Relaxed point defects in La4Bi2O9 (P1)

Each is one defect in a periodic cell, named by the atoms that it adds and removes. Nearby atoms may have rearranged, and its site needn't be the most stable one. Unless it was free, the lattice is the bulk crystal's, which may come from another functional.

One interstitial Mg atom (Bi8La16MgO36, charge +2), loosely relaxed in r2SCAN:
61
Lattice="5.2116 -2.9928 8.7856 -6.417 -2.8743 8.8756 0.3817 -11.6773 0.1182" pbc="T T T"
O -1.041 -1.521 1.506
O -0.716 -10.358 1.784
O -0.37 -4.664 2.085
O 1.791 -7.181 2.747
La 0.227 -2.737 3.221
La 0.188 -8.875 3.282
Mg 0.59 -5.779 3.389
O -0.94 -6.874 4.29
O -0.759 -12.725 4.439
O 0.852 -4.471 4.792
O 0.96 -9.843 5.15
La -0.012 -11.647 6.443
La -0.27 -5.861 6.488
Bi -3.555 -3.086 6.547
Bi 2.403 -3.084 6.499
Bi -3.344 -8.899 6.635
Bi 2.509 -8.927 6.662
O 4.189 -10.401 7.45
O 3.963 -4.495 7.351
O -1.608 -10.29 7.513
O -1.817 -4.428 7.458
O 4.255 -13.336 7.6
O 1.436 -13.21 7.576
O -4.396 -13.176 7.715
O -1.48 -13.137 7.674
O -1.72 -7.354 7.669
O 1.196 -7.361 7.663
O -4.573 -7.344 7.659
O 4.097 -7.397 7.76
O 1.218 -4.334 7.832
O -4.38 -10.187 8.023
O 1.424 -10.186 8.038
O -4.588 -4.336 7.962
La -6.37 -2.909 8.818
La -0.191 -14.569 8.886
La -6.15 -8.769 8.909
La -0.426 -8.777 8.885
La 2.705 -5.894 8.899
La -2.787 -11.768 8.959
La 2.963 -11.845 8.959
La -3.023 -5.886 9.03
O 4.246 -10.34 10.338
O -1.621 -4.364 10.352
O -1.702 -10.221 10.496
O -1.417 -13.211 10.629
O -1.428 -7.353 10.608
O 1.588 -5.208 11.048
O -4.24 -5.036 11.1
O 1.701 -11.068 11.217
Bi 2.888 -9.314 11.539
Bi 3.208 -15.1 11.641
Bi -2.555 -14.989 11.739
Bi -2.636 -8.937 11.868
La -0.413 -5.814 12.012
La -0.345 -11.726 12.097
O -1.316 -15.751 13.276
O -1.46 -9.981 13.309
O 0.139 -7.029 13.917
O 0.298 -12.841 13.985
La -0.63 -14.628 15.259
La -0.816 -8.82 15.264

One interstitial Mg atom (Bi8La16MgO36), loosely relaxed in r2SCAN:
61
Lattice="5.2116 -2.9928 8.7856 -6.417 -2.8743 8.8756 0.3817 -11.6773 0.1182" pbc="T T T"
O -0.769 -7.313 1.571
O -0.92 -4.398 1.698
La 0.364 -8.941 3.1
La 0.086 -2.888 3.129
O -0.799 -12.828 4.427
O -0.935 -7.147 4.427
O 0.956 -9.978 5.06
O 0.59 -4.061 5.094
La -0.092 -11.685 6.412
La -0.275 -5.951 6.418
Bi 2.102 -3.112 6.461
Bi -3.414 -3.049 6.496
Bi 2.4 -8.924 6.563
Bi -3.289 -8.792 6.59
O -4.535 -13.225 7.14
O 4.126 -4.249 7.182
O -1.684 -10.277 7.29
O 4.122 -10.213 7.442
O 4.113 -7.285 7.522
O -1.749 -4.524 7.531
O 4.439 -13.171 7.603
O -4.611 -7.222 7.63
O -1.633 -13.277 7.715
O 1.35 -13.209 7.723
O -1.763 -7.375 7.698
O 1.205 -7.39 7.683
O 1.351 -10.244 7.887
O 1.22 -4.384 7.894
O -4.414 -10.072 7.979
O -4.506 -4.162 7.975
La 2.975 -11.768 8.948
La -0.48 -8.914 8.894
La 2.834 -5.892 8.883
La -0.627 -2.963 8.855
La -2.943 -11.797 9.029
La -3.11 -5.86 8.994
La -5.846 -14.351 9.239
O -1.45 -10.54 10.138
O 4.126 -4.375 10.289
O -4.614 -12.753 10.419
O -1.666 -4.486 10.452
O -1.643 -7.517 10.646
O 4.099 -13.291 10.697
O -1.346 -13.415 10.793
O 1.692 -10.804 10.999
O 1.577 -5.286 10.956
O -4.363 -5.002 11.078
Bi 3.099 -15.115 11.698
Bi 3.116 -9.286 11.653
Bi -2.542 -15.058 11.877
La -0.359 -11.549 11.901
La -0.408 -5.95 11.866
Bi -2.927 -8.396 12.198
O -1.49 -9.781 13.059
O -1.252 -16.008 13.447
O 0.265 -12.654 13.889
O -0.085 -6.783 13.993
Mg -1.372 -5.582 14.934
La -0.86 -8.789 15.124
La -0.61 -14.302 15.196
La -0.997 -11.584 17.671

One interstitial Mg atom (Bi8La16MgO36, charge +1, atomic moments summing to 0.6 μB), relaxed in r2SCAN:
61
Lattice="5.2116 -2.9928 8.7856 -6.417 -2.8743 8.8756 0.3817 -11.6773 0.1182" pbc="T T T"
O -0.789 -7.325 1.564
O -0.901 -4.422 1.738
La 0.326 -8.953 3.102
La 0.082 -2.855 3.132
O -0.815 -12.805 4.418
O -0.927 -7.116 4.4
O 0.933 -9.96 5.071
O 0.604 -4.025 5.084
La -0.099 -11.667 6.403
La -0.264 -5.931 6.383
Bi 2.413 -8.917 6.545
Bi -3.43 -3.055 6.477
Bi 2.087 -3.078 6.47
Bi -3.262 -8.837 6.668
O 4.093 -4.273 7.133
O -4.553 -13.253 7.156
O 4.123 -10.217 7.419
O -1.638 -10.299 7.479
O -1.759 -4.513 7.507
O 4.428 -13.188 7.616
O 4.121 -7.29 7.556
O -1.678 -13.276 7.679
O 1.327 -13.178 7.696
O -1.722 -7.381 7.675
O 1.204 -7.38 7.67
O -4.567 -7.271 7.687
O 1.357 -10.22 7.879
O 1.21 -4.357 7.895
O -4.527 -4.205 7.935
O -4.418 -10.125 8.015
La -0.633 -2.935 8.821
La 2.968 -11.763 8.941
La -0.414 -8.852 8.882
La 2.818 -5.88 8.873
La -3.068 -5.844 8.993
La -2.936 -11.833 9.09
La -5.847 -14.358 9.247
O 4.113 -4.38 10.275
O -4.602 -12.778 10.433
O -1.726 -10.234 10.452
O -1.663 -4.395 10.452
O -1.626 -7.421 10.553
O -1.338 -13.252 10.662
O 4.085 -13.297 10.69
O 1.645 -10.758 10.927
O 1.577 -5.305 10.953
O -4.37 -4.874 11.088
Bi 3.118 -9.25 11.633
Bi 3.081 -15.116 11.682
Bi -2.565 -15.007 11.871
Bi -2.703 -8.89 11.865
La -0.414 -5.897 11.858
La -0.252 -11.619 11.951
O -1.401 -9.962 13.219
O -1.335 -16.031 13.455
O 0.372 -12.754 13.856
O -0.184 -6.807 13.951
Mg -1.396 -5.595 14.948
La -0.612 -14.331 15.203
La -0.814 -8.8 15.196
La -1.011 -11.607 17.679
